Relaxed surfaces of Cu2CdGeSe3S (Cm)

Miller indices refer to the conventional cell with roughly a = 8.1 Å, b = 8.2 Å, c = 6.8 Å, beta = 125.9°. A slab's termination, or an adsorbate's site, needn't be the most stable one. Unless it was free, the lattice is the bulk crystal's, which may come from another functional.

A (001) slab (3 Cd, 6 Cu, 3 Ge, 3 S and 9 Se atoms), relaxed in r2SCAN with the first 12 atoms held:
24
Lattice="5.7016 0 0 -0.0141 5.7016 0 0 0 30.7778" pbc="T T F"
S 2.982 2.989 11.431
Se 5.572 5.585 11.506
Cu 4.229 1.545 12.656
Cu 1.534 4.232 12.656
Se 2.777 0.137 13.984
Se 0.13 2.777 13.984
Ge 1.433 1.437 15.481
Cd 4.333 4.344 15.509
S 0.173 0.173 16.897
Se 2.763 2.77 16.972
Cu 4.427 1.416 18.122
Cu 1.406 4.431 18.122
Cu 1.388 4.249 8.362
Se 5.389 2.808 8.481
Se 3.094 5.684 8.479
Cd 1.453 1.456 9.992
Ge 4.248 4.251 10.021
Se 5.664 3.018 19.446
Se 3.003 5.665 19.443
Ge 4.294 4.302 20.937
Cd 1.481 1.477 21.025
S 3.148 2.963 22.353
Se 5.483 0.005 22.508
Cu 1.514 4.302 22.536

A (010) slab (3 Cd, 6 Cu, 3 Ge, 3 S and 9 Se atoms), relaxed in r2SCAN:
24
Lattice="6.7598 0 0 -2.0215 6.5119 0 0 0 26.2585" pbc="T T F"
Se 2.416 0.698 6.983
Cu 0.395 0.462 7.903
Se 1.641 4.07 8.918
Ge 1.28 6.442 8.965
S 5.502 0.643 9.217
Cd -0.632 3.065 9.513
Se 2.221 0.8 10.944
Cu 4.702 6.496 11.014
Cu 2.162 3.251 11.12
Se 4.495 4.097 11.266
Se 5.867 0.849 13.129
Ge 5.744 3.248 13.129
S 1.208 3.794 13.129
Cd 1.37 6.368 13.129
Se 4.495 4.097 14.993
Cu 2.162 3.251 15.139
Cu 4.702 6.496 15.245
Se 2.221 0.8 15.314
Cd -0.632 3.065 16.746
S 5.502 0.643 17.042
Se 1.641 4.07 17.341
Ge 1.28 6.442 17.294
Cu 0.395 0.462 18.356
Se 2.416 0.698 19.276

A (001) slab (3 Cd, 6 Cu, 3 Ge, 3 S and 9 Se atoms), relaxed in r2SCAN with the first 8 atoms held:
24
Lattice="5.7016 0 0 -0.0141 5.7016 0 0 0 29.4502" pbc="T T F"
Se 5.586 2.953 12.656
Se 2.939 5.593 12.656
Cd 1.455 1.458 14.181
Ge 4.242 4.253 14.153
S 2.982 2.989 15.57
Se 5.572 5.585 15.645
Cu 4.229 1.545 16.794
Cu 1.534 4.232 16.794
Se 2.669 0.095 7.213
Se 0.089 2.669 7.213
Cd 4.277 4.288 8.593
Ge 1.377 1.38 8.652
S 0.108 0.108 10.118
Se 2.711 2.718 10.19
Cu 4.349 1.351 11.297
Cu 1.34 4.353 11.297
Se 2.826 0.085 18.117
Se 0.078 2.827 18.117
Ge 1.704 1.708 19.596
Cd 4.227 4.237 19.855
S 0.3 0.301 20.802
Cu 4.639 1.783 21.574
Cu 1.772 4.643 21.574
Se 3.566 3.575 22.386

A (11-2) slab (4 Cd, 8 Cu, 4 Ge, 4 S and 12 Se atoms), relaxed in r2SCAN with the first 12 atoms held:
32
Lattice="5.7016 0 0 -2.837 10.1794 0 0 0 26.3688" pbc="T T F"
Cd 1.441 7.57 10.967
Se 2.939 5.429 11.412
Se 2.693 1.658 11.948
Cu 1.336 3.677 11.87
Ge -1.474 9.912 12.491
Se -0.13 8.012 13.056
Cu -1.358 5.944 13.313
S 0.089 4.238 13.679
Cd 4.264 2.201 14.028
Se 0.06 0.06 14.473
Cu 1.322 8.487 14.932
Se 2.679 6.468 15.01
S 3.054 4.75 7.602
Se 3.253 0.506 7.873
Cu 1.477 6.075 8.14
Cd 1.923 2.594 8.46
Se -0.299 7.223 8.907
Cu -1.134 9.756 9.234
Ge -1.406 5.136 9.439
Cu 4.104 1.082 10.029
Se -0.165 3.152 10.006
S 2.906 9.678 10.644
Ge 1.335 4.564 15.562
Se 2.621 2.591 16.068
Cu 1.312 0.583 16.495
S -0.018 9.041 16.693
Cd -1.454 6.833 17.171
Cu 4.562 2.903 17.282
Se 0.159 4.825 17.602
Ge 1.745 9.237 18.012
Se -0.131 1.1 18.349
Se 2.588 7.469 19.128

A (111) slab (4 Cd, 8 Cu, 4 Ge, 4 S and 12 Se atoms), relaxed in r2SCAN with the first 12 atoms held:
32
Lattice="5.7016 0 0 -2.7948 10.1204 0 0 0 26.3662" pbc="T T F"
S 3.01 9.371 11.315
Cu 1.35 1.127 11.566
Se -0.102 3.029 11.923
Cd 1.469 5.11 12.399
Se -0.102 7.226 12.781
Cu 1.563 8.986 13.017
Se 2.953 0.807 13.349
Ge 4.256 2.743 13.885
S 2.996 4.572 14.395
Cu -1.459 6.449 14.645
Se 2.791 8.351 15.002
Cd 1.455 0.312 15.479
Se 0.068 0.407 7.213
S 0.073 4.134 8.04
Ge 0.937 2.166 8.322
Se -0.201 7.81 8.772
Cu 1.039 5.82 9.064
Cd 1.46 9.774 9.246
Se 2.773 1.935 9.748
Cu 4.517 3.708 9.855
Se 3.012 5.589 10.293
Ge -1.408 7.566 10.793
Se -0.05 2.49 15.828
Cu 1.823 4.145 16.305
Se 0.204 6.093 16.41
Ge 1.411 8.108 16.958
Cu 3.831 2.096 17.261
S 0.312 10.067 17.444
Cd 3.847 5.556 17.972
Cu -1.366 9.082 18.298
Se 2.487 3.482 18.488
Se 2.653 7.759 18.974

A (010) slab (6 Cd, 12 Cu, 6 Ge, 6 S and 18 Se atoms), relaxed in r2SCAN:
48
Lattice="8.0533 0 0 0.0988 10.9319 0 0 0 26.7884" pbc="T T F"
Se 6.144 4.297 7.033
Se 2.055 4.048 7.51
Cu 4.146 4.972 7.862
Cu 8.067 5.086 7.981
Ge 6.211 8.399 8.909
Cd 6.06 2.683 9.112
Se 0.212 1.148 9.312
S 3.891 1.284 9.358
Ge 2.091 2.606 9.401
Se 4.328 6.727 9.4
S 7.911 6.757 9.415
Cd 2.045 7.792 9.85
Se 6.139 9.603 11.114
Cu 4.076 0.063 11.238
Se 2.057 4.142 11.286
Cu 8.101 5.5 11.295
Cu 7.98 0.091 11.442
Se 6.084 4.168 11.44
Cu 4.057 5.513 11.484
Se 2.111 9.715 11.597
Ge 6.113 2.714 13.321
Cd 6.076 8.155 13.296
Se 4.229 1.21 13.388
S 7.889 1.271 13.391
Se 0.252 6.676 13.401
S 3.912 6.737 13.397
Cd 2 2.689 13.492
Ge 2.136 8.18 13.468
Se 6.088 4.249 15.191
Cu 8.034 0.047 15.304
Cu 4.003 5.557 15.346
Se 2.106 9.634 15.349
Cu 4.025 0.034 15.493
Se 6.133 9.608 15.503
Cu 0.099 5.529 15.55
Se 2.063 4.137 15.675
Cd 6.022 2.327 16.938
Se 0.252 1.261 17.388
S 3.835 1.291 17.374
S 7.967 6.75 17.43
Ge 6.167 8.072 17.387
Se 4.288 6.614 17.477
Cd 2.083 8.149 17.677
Ge 2.135 2.933 17.879
Cu 4.09 10.552 18.807
Cu 0.168 10.438 18.927
Se 6.131 9.514 19.279
Se 2.167 9.763 19.756
